Relaxed crystal structures

U3Rh4P4 (Immm), relaxed in r2SCAN:
{"group": "Immm", "cell": {"a": 3.984, "b": 6.983, "c": 12.893}, "sites": [["U", "2a", 0, 0, 0], ["U", "4j", 0.5, 0, 0.4019], ["Rh", "8l", 0, 0.2969, 0.3194], ["P", "4h", 0, 0.2287, 0.5], ["P", "4i", 0, 0, 0.2233]]}

U3Zr4P8 (R-3m), relaxed in r2SCAN:
{"group": "R-3m", "cell": {"a": 7.564, "c": 19.333}, "sites": [["U", "9e", 0.5, 0, 0], ["Zr", "3b", 0, 0, 0.5], ["Zr", "9d", 0.5, 0, 0.5], ["P", "6c", 0, 0, 0.2447], ["P", "18h", 0.5017, 0.4983, 0.246]]}

U2Zr6P9 (P-31m), relaxed in r2SCAN:
{"group": "P-31m", "cell": {"a": 6.53, "c": 9.46}, "sites": [["U", "2c", "1/3", "2/3", 0], ["Zr", "6k", 0.6712, 0, 0.3434], ["P", "6k", 0.3306, 0, 0.1784], ["P", "1b", 0, 0, 0.5], ["P", "2d", "1/3", "2/3", 0.5]]}

U3Hf4P8 (R-3m), relaxed in r2SCAN:
{"group": "R-3m", "cell": {"a": 7.519, "c": 19.239}, "sites": [["U", "9e", 0.5, 0, 0], ["Hf", "3b", 0, 0, 0.5], ["Hf", "9d", 0.5, 0, 0.5], ["P", "6c", 0, 0, 0.2433], ["P", "18h", 0.5022, 0.4978, 0.2446]]}

U4Hf5P10 (C2/m), relaxed in r2SCAN:
{"group": "C2/m", "cell": {"a": 6.51, "b": 18.765, "c": 6.789, "beta": 108.45}, "sites": [["U", "4g", 0, 0.198, 0], ["U", "4g", 0, 0.4023, 0], ["Hf", "4h", 0, 0.0981, 0.5], ["Hf", "4h", 0, 0.3006, 0.5], ["Hf", "2d", 0, 0.5, 0.5], ["P", "4i", 0.7609, 0, 0.2657], ["P", "8j", 0.7568, 0.1997, 0.269], ["P", "8j", 0.7534, 0.4022, 0.2649]]}

U4Hf5P10 (P-1), relaxed in r2SCAN:
{"group": "P-1", "cell": {"a": 6.51, "b": 7.766, "c": 8.612, "alpha": 74.61, "beta": 82.61, "gamma": 106.18}, "sites": [["U", "2i", 0.5972, 0.1954, 0.8052], ["U", "2i", 0.1974, 0.3962, 0.6034], ["Hf", "1c", 0, 0.5, 0], ["Hf", "2i", 0.6016, 0.7007, 0.8008], ["Hf", "2i", 0.1987, 0.8992, 0.6022], ["P", "2i", 0.2988, 0.3553, 0.9095], ["P", "2i", 0.9016, 0.5608, 0.7076], ["P", "2i", 0.5035, 0.7622, 0.506], ["P", "2i", 0.1035, 0.9639, 0.3015], ["P", "2i", 0.7086, 0.1603, 0.1066]]}

U4Hf3P8 (R-3m), relaxed in r2SCAN:
{"group": "R-3m", "cell": {"a": 7.662, "c": 18.979}, "sites": [["Hf", "9e", 0.5, 0, 0], ["U", "3b", 0, 0, 0.5], ["U", "9d", 0.5, 0, 0.5], ["P", "6c", 0, 0, 0.2564], ["P", "18h", 0.4983, 0.5017, 0.2562]]}

Pa2U2Hf5P10 (P-1), relaxed in r2SCAN:
{"group": "P-1", "cell": {"a": 6.529, "b": 7.728, "c": 8.595, "alpha": 75.28, "beta": 82.64, "gamma": 106.33}, "sites": [["Pa", "2i", 0.5991, 0.1986, 0.8017], ["U", "2i", 0.198, 0.3973, 0.6024], ["Hf", "1c", 0, 0.5, 0], ["Hf", "2i", 0.6055, 0.7019, 0.8009], ["Hf", "2i", 0.1986, 0.8989, 0.6039], ["P", "2i", 0.2995, 0.3559, 0.9087], ["P", "2i", 0.9014, 0.561, 0.7086], ["P", "2i", 0.5028, 0.7632, 0.5069], ["P", "2i", 0.1032, 0.9624, 0.3021], ["P", "2i", 0.7058, 0.159, 0.1057]]}

Th2U2Hf5P10 (P-1), relaxed in r2SCAN:
{"group": "P-1", "cell": {"a": 6.575, "b": 7.873, "c": 8.732, "alpha": 74.7, "beta": 83.07, "gamma": 106.44}, "sites": [["Th", "2i", 0.6002, 0.198, 0.8032], ["U", "2i", 0.1991, 0.3976, 0.6023], ["Hf", "1c", 0, 0.5, 0], ["Hf", "2i", 0.6102, 0.7017, 0.8021], ["Hf", "2i", 0.2039, 0.902, 0.5996], ["P", "2i", 0.297, 0.362, 0.9094], ["P", "2i", 0.9078, 0.5669, 0.7061], ["P", "2i", 0.5045, 0.7611, 0.5123], ["P", "2i", 0.0962, 0.9647, 0.3056], ["P", "2i", 0.7061, 0.1666, 0.1127]]}

U3Hf6P10 (P1), relaxed in r2SCAN:
{"group": "P1", "cell": {"a": 6.484, "b": 7.658, "c": 8.519, "alpha": 75.42, "beta": 82.65, "gamma": 106.41}, "sites": [["Hf", "1a", 0.5972, 0.1954, 0.8052], ["U", "1a", 0.4053, 0.805, 0.1928], ["U", "1a", 0.1968, 0.3943, 0.6036], ["U", "1a", 0.801, 0.6024, 0.396], ["Hf", "1a", 0.0063, 0.4988, -0.0046], ["Hf", "1a", 0.6015, 0.7018, 0.799], ["Hf", "1a", 0.4022, 0.2971, 0.1971], ["Hf", "1a", 0.1937, 0.901, 0.6051], ["Hf", "1a", 0.7993, 0.1014, 0.3946], ["P", "1a", 0.3042, 0.3478, 0.9072], ["P", "1a", 0.7051, 0.6434, 0.0878], ["P", "1a", 0.8927, 0.5514, 0.7081], ["P", "1a", 0.1011, 0.4392, 0.291], ["P", "1a", 0.5, 0.7625, 0.5062], ["P", "1a", 0.4984, 0.2358, 0.5013], ["P", "1a", 0.1027, 0.9624, 0.3006], ["P", "1a", 0.8882, 0.0407, 0.701], ["P", "1a", 0.7109, 0.1598, 0.0957], ["P", "1a", 0.2972, 0.8498, 0.8922]]}

U4Hf5P10 (C2/m), relaxed in r2SCAN:
{"group": "C2/m", "cell": {"a": 19.794, "b": 3.779, "c": 10.811, "beta": 102.18}, "sites": [["U", "4i", 0.5943, 0, 0.8125], ["U", "4i", 0.198, 0, 0.6025], ["Hf", "2c", 0, 0, 0.5], ["Hf", "4i", 0.6026, 0, 0.3003], ["Hf", "4i", 0.1992, 0, 0.102], ["P", "4i", 0.0087, 0, 0.2559], ["P", "4i", 0.6049, 0, 0.066], ["P", "4i", 0.2019, 0, 0.8613], ["P", "4i", 0.8028, 0, 0.6563], ["P", "4i", 0.4061, 0, 0.4546]]}

U4Zr4P7 (R3m), relaxed in r2SCAN:
{"group": "R3m", "cell": {"a": 7.593, "c": 19.259}, "sites": [["U", "3a", 0, 0, 0], ["U", "9b", 0.4963, 0.5037, -0.0013], ["Zr", "3a", 0, 0, 0.5003], ["Zr", "9b", 0.4941, 0.5059, 0.4981], ["P", "3a", 0, 0, 0.7523], ["P", "9b", 0.5001, 0.4999, 0.2451], ["P", "9b", 0.4986, 0.5014, 0.7559]]}

NaU2Hf4P7 (P-6m2), relaxed in r2SCAN:
{"group": "P-6m2", "cell": {"a": 3.762, "c": 22.978}, "sites": [["Na", "1a", 0, 0, 0], ["U", "2h", "1/3", "2/3", 0.2919], ["Hf", "2i", "2/3", "1/3", 0.145], ["Hf", "2g", 0, 0, 0.4298], ["P", "2h", "1/3", "2/3", 0.0859], ["P", "2g", 0, 0, 0.2151], ["P", "2i", "2/3", "1/3", 0.3673], ["P", "1d", "1/3", "2/3", 0.5]]}

NaP (P212121), no spin, relaxed in r2SCAN:
{"group": "P2_12_12_1", "cell": {"a": 6.019, "b": 5.606, "c": 10.08}, "sites": [["Na", "4a", 0.4158, 0.9057, 0.0341], ["Na", "4a", 0.1376, 0.6351, 0.3315], ["P", "4a", 0.3067, 0.1377, 0.2838], ["P", "4a", 0.4297, 0.4042, 0.1333]]}

NaU2Hf4P7 (P63/mmc), relaxed in r2SCAN:
{"group": "P6_3/mmc", "cell": {"a": 3.763, "c": 45.963}, "sites": [["Na", "2a", 0, 0, 0], ["U", "4f", "1/3", "2/3", 0.146], ["Hf", "4f", "2/3", "1/3", 0.0724], ["Hf", "4e", 0, 0, 0.2149], ["P", "4f", "1/3", "2/3", 0.0429], ["P", "4e", 0, 0, 0.1076], ["P", "4f", "2/3", "1/3", 0.1837], ["P", "2c", "1/3", "2/3", 0.25]]}

NaU2Hf4P7 (C2/m), relaxed in r2SCAN:
{"group": "C2/m", "cell": {"a": 6.562, "b": 11.333, "c": 22.417, "beta": 95.85}, "sites": [["Na", "2a", 0, 0, 0], ["Na", "4i", 0.4288, 0, 0.2896], ["U", "4g", 0, 0.3337, 0], ["U", "8j", 0.4284, 0.3334, 0.2898], ["Hf", "4i", 0.7138, 0, 0.1448], ["Hf", "8j", 0.7139, 0.3361, 0.1449], ["Hf", "4i", 0.1521, 0, 0.4353], ["Hf", "8j", 0.141, 0.3369, 0.4353], ["P", "4i", 0.3588, 0, 0.0783], ["P", "8j", 0.3558, 0.3324, 0.0781], ["P", "4i", 0.0682, 0, 0.2116], ["P", "8j", 0.0712, 0.3323, 0.2118], ["P", "4i", 0.7906, 0, 0.3681], ["P", "8j", 0.7865, 0.3321, 0.3681], ["P", "2d", 0, 0.5, 0.5], ["P", "4h", 0, 0.1666, 0.5]]}
